Relaxed structures from a DFT study of the reaction Sb (second layer) + Si (top layer) → Sb (top layer) + Si (second layer) (direct exchange between the top two layers; the two bonded atoms swap places directly, with no adatom or vacancy to help) on clean Si(001)-2×1, strained by −1.5% in its plane

They can include metastable forms and reference structures, such as a clean host or a free molecule. Learned potentials proposed many of the starting structures, and made any amorphous part.

A slab (H32SbSi111, net moment 1 μB), relaxed in r2SCAN+rVV10 with the first 64 atoms held:
144
Lattice="15.1441 0 0 0 15.1441 0 0 0 22.5" pbc="T T F"
H 1.893 0.771 6
H 5.679 0.771 6
H 9.465 0.771 6
H 13.251 0.771 6
H 1.893 3.015 6
H 5.679 3.015 6
H 9.465 3.015 6
H 13.251 3.015 6
H 1.893 4.557 6
H 5.679 4.557 6
H 9.465 4.557 6
H 13.251 4.557 6
H 1.893 6.801 6
H 5.679 6.801 6
H 9.465 6.801 6
H 13.251 6.801 6
H 1.893 8.343 6
H 5.679 8.343 6
H 9.465 8.343 6
H 13.251 8.343 6
H 1.893 10.587 6
H 5.679 10.587 6
H 9.465 10.587 6
H 13.251 10.587 6
H 1.893 12.129 6
H 5.679 12.129 6
H 9.465 12.129 6
H 13.251 12.129 6
H 1.893 14.373 6
H 5.679 14.373 6
H 9.465 14.373 6
H 13.251 14.373 6
Si 1.893 1.893 6.98
Si 5.679 1.893 6.98
Si 9.465 1.893 6.98
Si 13.251 1.893 6.98
Si 1.893 5.679 6.98
Si 5.679 5.679 6.98
Si 9.465 5.679 6.98
Si 13.251 5.679 6.98
Si 1.893 9.465 6.98
Si 5.679 9.465 6.98
Si 9.465 9.465 6.98
Si 13.251 9.465 6.98
Si 1.893 13.251 6.98
Si 5.679 13.251 6.98
Si 9.465 13.251 6.98
Si 13.251 13.251 6.98
Si 0 1.893 8.354
Si 3.786 1.893 8.354
Si 7.572 1.893 8.354
Si 11.358 1.893 8.354
Si 0 5.679 8.354
Si 3.786 5.679 8.354
Si 7.572 5.679 8.354
Si 11.358 5.679 8.354
Si 0 9.465 8.354
Si 3.786 9.465 8.354
Si 7.572 9.465 8.354
Si 11.358 9.465 8.354
Si 0 13.251 8.354
Si 3.786 13.251 8.354
Si 7.572 13.251 8.354
Si 11.358 13.251 8.354
Si 3.807 0.001 9.729
Si 7.511 0.001 9.726
Si 11.379 0.001 9.722
Si 15.086 0 9.722
Si 3.829 3.78 9.717
Si 7.551 3.786 9.722
Si 11.408 3.785 9.733
Si 15.11 3.785 9.723
Si 3.798 7.576 9.722
Si 7.522 7.57 9.731
Si 11.388 7.575 9.721
Si 15.079 7.573 9.725
Si 3.858 11.357 9.728
Si 7.562 11.359 9.729
Si 11.417 11.357 9.732
Si 15.13 11.359 9.726
Si 1.868 -0.001 11.004
Si 9.442 0 10.998
Si 1.903 3.783 10.997
Si 9.474 3.782 11.02
Si 1.863 7.579 11.002
Si 9.459 7.596 11.004
Si 9.491 11.349 11.021
Si 1.927 11.358 11.001
Si 5.693 3.751 11.169
Si 13.268 3.793 11.202
Si 5.648 7.602 11.183
Si 13.227 7.575 11.2
Si 5.718 11.348 11.199
Si 13.284 11.358 11.192
Si 5.655 15.138 11.2
Si 13.228 15.14 11.185
Si 1.892 1.895 12.345
Si 1.857 5.678 12.334
Si 9.577 5.697 12.315
Si 1.902 13.25 12.349
Si 9.471 13.257 12.346
Si 9.469 1.884 12.358
Si 1.907 9.468 12.354
Si 9.506 9.465 12.378
Si 5.526 5.663 12.519
Si 5.679 1.887 12.629
Si 13.259 1.885 12.602
Si 13.238 5.685 12.628
Si 5.715 9.467 12.646
Si 13.257 9.471 12.615
Si 5.691 13.242 12.617
Si 13.26 13.253 12.607
Si 7.674 1.706 13.907
Si 0.097 1.776 13.891
Si 3.682 2.01 13.892
Si 11.279 1.98 13.887
Si 3.626 5.559 13.888
Si 11.262 5.637 13.923
Si 0.083 5.795 13.893
Si 0.103 9.353 13.888
Si 7.72 9.353 13.922
Si 11.28 9.542 13.893
Si 3.707 9.583 13.897
Si 3.7 13.136 13.892
Si 11.273 13.144 13.884
Si 7.682 13.35 13.89
Si 0.103 13.359 13.888
Sb 7.632 5.806 14.012
Si 0.979 3.786 14.628
Si 2.789 7.588 14.63
Si 0.996 11.355 14.631
Si 8.608 11.364 14.608
Si 2.805 15.141 14.63
Si 10.363 15.13 14.632
Si 8.704 3.603 14.704
Si 10.606 7.608 14.991
Si 3.192 3.783 15.402
Si 10.901 3.78 15.383
Si 0.578 7.574 15.39
Si 3.211 11.36 15.393
Si 10.809 11.356 15.356
Si 0.592 15.139 15.385
Si 8.151 15.097 15.42
Si 8.281 7.763 15.637

A slab (H32SbSi111, net moment 1 μB), relaxed in r2SCAN+rVV10 with the first 64 atoms held:
144
Lattice="15.1441 0 0 0 15.1441 0 0 0 22.5" pbc="T T F"
H 1.893 0.771 6
H 5.679 0.771 6
H 9.465 0.771 6
H 13.251 0.771 6
H 1.893 3.015 6
H 5.679 3.015 6
H 9.465 3.015 6
H 13.251 3.015 6
H 1.893 4.557 6
H 5.679 4.557 6
H 9.465 4.557 6
H 13.251 4.557 6
H 1.893 6.801 6
H 5.679 6.801 6
H 9.465 6.801 6
H 13.251 6.801 6
H 1.893 8.343 6
H 5.679 8.343 6
H 9.465 8.343 6
H 13.251 8.343 6
H 1.893 10.587 6
H 5.679 10.587 6
H 9.465 10.587 6
H 13.251 10.587 6
H 1.893 12.129 6
H 5.679 12.129 6
H 9.465 12.129 6
H 13.251 12.129 6
H 1.893 14.373 6
H 5.679 14.373 6
H 9.465 14.373 6
H 13.251 14.373 6
Si 1.893 1.893 6.98
Si 5.679 1.893 6.98
Si 9.465 1.893 6.98
Si 13.251 1.893 6.98
Si 1.893 5.679 6.98
Si 5.679 5.679 6.98
Si 9.465 5.679 6.98
Si 13.251 5.679 6.98
Si 1.893 9.465 6.98
Si 5.679 9.465 6.98
Si 9.465 9.465 6.98
Si 13.251 9.465 6.98
Si 1.893 13.251 6.98
Si 5.679 13.251 6.98
Si 9.465 13.251 6.98
Si 13.251 13.251 6.98
Si 0 1.893 8.354
Si 3.786 1.893 8.354
Si 7.572 1.893 8.354
Si 11.358 1.893 8.354
Si 0 5.679 8.354
Si 3.786 5.679 8.354
Si 7.572 5.679 8.354
Si 11.358 5.679 8.354
Si 0 9.465 8.354
Si 3.786 9.465 8.354
Si 7.572 9.465 8.354
Si 11.358 9.465 8.354
Si 0 13.251 8.354
Si 3.786 13.251 8.354
Si 7.572 13.251 8.354
Si 11.358 13.251 8.354
Si 3.847 0 9.723
Si 7.556 0 9.725
Si 11.423 0 9.724
Si 15.125 0 9.728
Si 3.806 3.786 9.725
Si 7.516 3.787 9.73
Si 11.372 3.785 9.727
Si 15.084 3.784 9.722
Si 3.851 7.572 9.727
Si 7.547 7.572 9.724
Si 11.416 7.572 9.723
Si 15.128 7.572 9.726
Si 3.807 11.358 9.725
Si 7.516 11.357 9.73
Si 11.372 11.359 9.726
Si 15.084 11.36 9.723
Si 1.92 0 11.002
Si 9.496 0 10.999
Si 1.868 3.785 11
Si 9.443 3.795 11.019
Si 1.921 7.572 11.003
Si 9.486 7.572 10.996
Si 9.443 11.348 11.019
Si 1.868 11.359 11
Si 5.704 0 11.188
Si 13.278 0 11.198
Si 5.652 3.788 11.194
Si 13.224 3.777 11.185
Si 5.705 7.572 11.201
Si 13.274 7.573 11.188
Si 5.652 11.357 11.194
Si 13.224 11.368 11.184
Si 1.891 1.894 12.347
Si 1.894 5.678 12.346
Si 1.894 9.467 12.347
Si 1.891 13.251 12.346
Si 9.465 13.254 12.349
Si 9.465 1.889 12.35
Si 9.43 5.698 12.352
Si 9.429 9.445 12.352
Si 5.673 1.89 12.606
Si 13.246 1.894 12.618
Si 5.683 5.674 12.62
Si 13.267 5.672 12.595
Si 5.683 9.47 12.62
Si 13.266 9.473 12.595
Si 5.673 13.255 12.607
Si 13.246 13.251 12.619
Si 11.266 5.706 13.848
Si 11.265 9.441 13.848
Si 3.687 1.782 13.889
Si 11.257 1.769 13.902
Si 0.095 2.005 13.89
Si 7.661 1.986 13.883
Si 0.099 5.56 13.89
Si 7.679 5.59 13.88
Si 3.69 5.791 13.889
Si 3.69 9.355 13.889
Si 0.099 9.582 13.89
Si 7.68 9.554 13.88
Si 0.096 13.137 13.89
Si 7.661 13.157 13.882
Si 3.687 13.365 13.889
Si 11.257 13.377 13.902
Si 0.988 -0.001 14.628
Si 8.564 0 14.631
Si 10.312 3.745 14.635
Si 2.796 3.787 14.63
Si 0.983 7.571 14.627
Si 2.796 11.359 14.63
Si 10.31 11.401 14.635
Si 10.617 7.574 15.081
Si 3.201 0.001 15.388
Si 10.777 0.001 15.408
Si 0.58 3.783 15.393
Si 8.102 3.781 15.354
Si 3.198 7.573 15.383
Si 0.581 11.36 15.392
Si 8.1 11.364 15.355
Sb 8.022 7.573 15.531

A slab (H32SbSi111, net moment 1 μB), relaxed in r2SCAN+rVV10 with the first 64 atoms held:
144
Lattice="15.1441 0 0 0 15.1441 0 0 0 22.5" pbc="T T F"
H 1.893 0.771 6
H 5.679 0.771 6
H 9.465 0.771 6
H 13.251 0.771 6
H 1.893 3.015 6
H 5.679 3.015 6
H 9.465 3.015 6
H 13.251 3.015 6
H 1.893 4.557 6
H 5.679 4.557 6
H 9.465 4.557 6
H 13.251 4.557 6
H 1.893 6.801 6
H 5.679 6.801 6
H 9.465 6.801 6
H 13.251 6.801 6
H 1.893 8.343 6
H 5.679 8.343 6
H 9.465 8.343 6
H 13.251 8.343 6
H 1.893 10.587 6
H 5.679 10.587 6
H 9.465 10.587 6
H 13.251 10.587 6
H 1.893 12.129 6
H 5.679 12.129 6
H 9.465 12.129 6
H 13.251 12.129 6
H 1.893 14.373 6
H 5.679 14.373 6
H 9.465 14.373 6
H 13.251 14.373 6
Si 1.893 1.893 6.98
Si 5.679 1.893 6.98
Si 9.465 1.893 6.98
Si 13.251 1.893 6.98
Si 1.893 5.679 6.98
Si 5.679 5.679 6.98
Si 9.465 5.679 6.98
Si 13.251 5.679 6.98
Si 1.893 9.465 6.98
Si 5.679 9.465 6.98
Si 9.465 9.465 6.98
Si 13.251 9.465 6.98
Si 1.893 13.251 6.98
Si 5.679 13.251 6.98
Si 9.465 13.251 6.98
Si 13.251 13.251 6.98
Si 0 1.893 8.354
Si 3.786 1.893 8.354
Si 7.572 1.893 8.354
Si 11.358 1.893 8.354
Si 0 5.679 8.354
Si 3.786 5.679 8.354
Si 7.572 5.679 8.354
Si 11.358 5.679 8.354
Si 0 9.465 8.354
Si 3.786 9.465 8.354
Si 7.572 9.465 8.354
Si 11.358 9.465 8.354
Si 0 13.251 8.354
Si 3.786 13.251 8.354
Si 7.572 13.251 8.354
Si 11.358 13.251 8.354
Si 7.557 -0.001 9.727
Si 11.412 0 9.732
Si 15.124 -0.001 9.725
Si 3.807 3.786 9.726
Si 7.518 3.786 9.725
Si 11.393 3.786 9.717
Si 15.084 3.786 9.726
Si 3.846 7.574 9.722
Si 7.558 7.573 9.727
Si 11.412 7.572 9.733
Si 15.124 7.573 9.725
Si 3.801 11.358 9.726
Si 7.505 11.358 9.724
Si 11.371 11.358 9.726
Si 15.079 11.358 9.725
Si 3.846 15.142 9.722
Si 1.919 -0.001 11
Si 9.484 0.01 11.023
Si 1.87 3.785 11.002
Si 9.458 3.787 10.984
Si 1.919 7.572 11
Si 9.485 7.565 11.023
Si 1.863 11.357 11.002
Si 9.431 11.358 11.002
Si 13.278 -0.001 11.193
Si 5.658 3.786 11.19
Si 13.23 3.786 11.198
Si 5.706 7.58 11.185
Si 13.278 7.572 11.193
Si 5.648 11.358 11.195
Si 13.22 11.358 11.192
Si 5.706 15.136 11.185
Si 1.896 1.891 12.346
Si 9.507 1.92 12.345
Si 1.896 5.68 12.346
Si 9.506 5.654 12.344
Si 1.892 9.464 12.347
Si 1.892 13.251 12.346
Si 9.46 9.47 12.357
Si 9.46 13.249 12.354
Si 5.668 1.885 12.598
Si 13.253 1.887 12.613
Si 5.668 5.687 12.599
Si 13.253 5.684 12.614
Si 5.68 9.467 12.616
Si 13.252 9.467 12.612
Si 5.68 13.25 12.617
Si 13.252 13.249 12.612
Si 7.682 1.917 13.825
Si 7.682 5.655 13.825
Si 3.69 1.778 13.891
Si 11.262 1.812 13.884
Si 0.099 2.004 13.886
Si 0.099 5.566 13.887
Si 3.69 5.797 13.892
Si 11.262 5.757 13.883
Si 3.689 9.354 13.89
Si 11.264 9.364 13.894
Si 0.097 9.576 13.89
Si 7.663 9.603 13.907
Si 0.097 13.138 13.89
Si 7.664 13.113 13.905
Si 11.262 13.35 13.89
Si 3.688 13.365 13.889
Si 0.99 0 14.629
Si 2.8 3.787 14.624
Si 0.991 7.57 14.629
Si 8.603 7.625 14.616
Si 2.795 11.359 14.628
Si 10.36 11.357 14.639
Si 8.604 15.09 14.615
Si 10.779 3.785 15.024
Si 3.206 -0.001 15.392
Si 10.804 0.004 15.359
Si 0.587 3.785 15.384
Si 3.206 7.576 15.393
Si 10.803 7.565 15.358
Si 0.582 11.357 15.388
Si 8.145 11.358 15.42
Sb 8.185 3.786 15.568

A slab (H32SbSi111, net moment 1 μB), relaxed in r2SCAN+rVV10 with the first 64 atoms held:
144
Lattice="15.1441 0 0 0 15.1441 0 0 0 22.5" pbc="T T F"
H 1.893 0.771 6
H 5.679 0.771 6
H 9.465 0.771 6
H 13.251 0.771 6
H 1.893 3.015 6
H 5.679 3.015 6
H 9.465 3.015 6
H 13.251 3.015 6
H 1.893 4.557 6
H 5.679 4.557 6
H 9.465 4.557 6
H 13.251 4.557 6
H 1.893 6.801 6
H 5.679 6.801 6
H 9.465 6.801 6
H 13.251 6.801 6
H 1.893 8.343 6
H 5.679 8.343 6
H 9.465 8.343 6
H 13.251 8.343 6
H 1.893 10.587 6
H 5.679 10.587 6
H 9.465 10.587 6
H 13.251 10.587 6
H 1.893 12.129 6
H 5.679 12.129 6
H 9.465 12.129 6
H 13.251 12.129 6
H 1.893 14.373 6
H 5.679 14.373 6
H 9.465 14.373 6
H 13.251 14.373 6
Si 1.893 1.893 6.98
Si 5.679 1.893 6.98
Si 9.465 1.893 6.98
Si 13.251 1.893 6.98
Si 1.893 5.679 6.98
Si 5.679 5.679 6.98
Si 9.465 5.679 6.98
Si 13.251 5.679 6.98
Si 1.893 9.465 6.98
Si 5.679 9.465 6.98
Si 9.465 9.465 6.98
Si 13.251 9.465 6.98
Si 1.893 13.251 6.98
Si 5.679 13.251 6.98
Si 9.465 13.251 6.98
Si 13.251 13.251 6.98
Si 0 1.893 8.354
Si 3.786 1.893 8.354
Si 7.572 1.893 8.354
Si 11.358 1.893 8.354
Si 0 5.679 8.354
Si 3.786 5.679 8.354
Si 7.572 5.679 8.354
Si 11.358 5.679 8.354
Si 0 9.465 8.354
Si 3.786 9.465 8.354
Si 7.572 9.465 8.354
Si 11.358 9.465 8.354
Si 0 13.251 8.354
Si 3.786 13.251 8.354
Si 7.572 13.251 8.354
Si 11.358 13.251 8.354
Si 3.858 0.001 9.729
Si 7.562 -0.001 9.729
Si 11.417 0.001 9.731
Si 15.131 0 9.726
Si 3.798 3.782 9.722
Si 7.521 3.789 9.731
Si 11.387 3.783 9.721
Si 15.079 3.785 9.725
Si 3.83 7.578 9.717
Si 7.551 7.572 9.722
Si 11.408 7.572 9.732
Si 15.111 7.573 9.723
Si 3.807 11.357 9.729
Si 7.511 11.357 9.726
Si 11.379 11.357 9.722
Si 15.086 11.359 9.722
Si 1.927 0 11.001
Si 9.492 0.009 11.019
Si 1.862 3.779 11.002
Si 9.458 3.761 11.004
Si 1.903 7.575 10.997
Si 9.474 7.577 11.019
Si 1.868 11.359 11.004
Si 9.442 11.358 10.998
Si 5.718 0.009 11.2
Si 13.285 0.001 11.191
Si 5.648 3.756 11.183
Si 13.227 3.782 11.2
Si 5.693 7.607 11.171
Si 13.269 7.564 11.202
Si 5.655 11.364 11.201
Si 13.228 11.362 11.185
Si 1.856 5.68 12.334
Si 9.577 5.661 12.313
Si 1.893 9.464 12.346
Si 9.472 13.245 12.345
Si 1.902 13.252 12.349
Si 1.906 1.89 12.354
Si 9.505 1.891 12.377
Si 9.471 9.474 12.358
Si 5.524 5.694 12.521
Si 5.714 1.89 12.645
Si 13.256 1.886 12.615
Si 13.237 5.672 12.628
Si 5.68 9.472 12.63
Si 13.26 9.472 12.6
Si 13.26 13.249 12.607
Si 5.691 13.259 12.62
Si 3.706 1.778 13.897
Si 11.279 1.818 13.895
Si 0.102 2.002 13.887
Si 7.718 2.004 13.923
Si 0.082 5.561 13.893
Si 11.26 5.719 13.922
Si 3.624 5.801 13.889
Si 3.683 9.352 13.894
Si 11.281 9.38 13.887
Si 0.097 9.579 13.89
Si 7.675 9.652 13.908
Si 0.103 13.139 13.887
Si 7.685 13.152 13.89
Si 3.699 13.366 13.894
Si 11.274 13.361 13.884
Sb 7.633 5.55 14.011
Si 0.996 0 14.63
Si 2.786 3.772 14.63
Si 0.979 7.569 14.628
Si 2.801 11.364 14.633
Si 10.372 11.374 14.637
Si 8.61 15.138 14.609
Si 8.705 7.753 14.704
Si 10.612 3.751 15.001
Si 3.211 0 15.394
Si 10.812 0.004 15.36
Si 0.575 3.78 15.39
Si 3.192 7.578 15.403
Si 10.904 7.578 15.381
Si 0.586 11.36 15.386
Si 8.159 11.406 15.42
Si 8.282 3.594 15.635
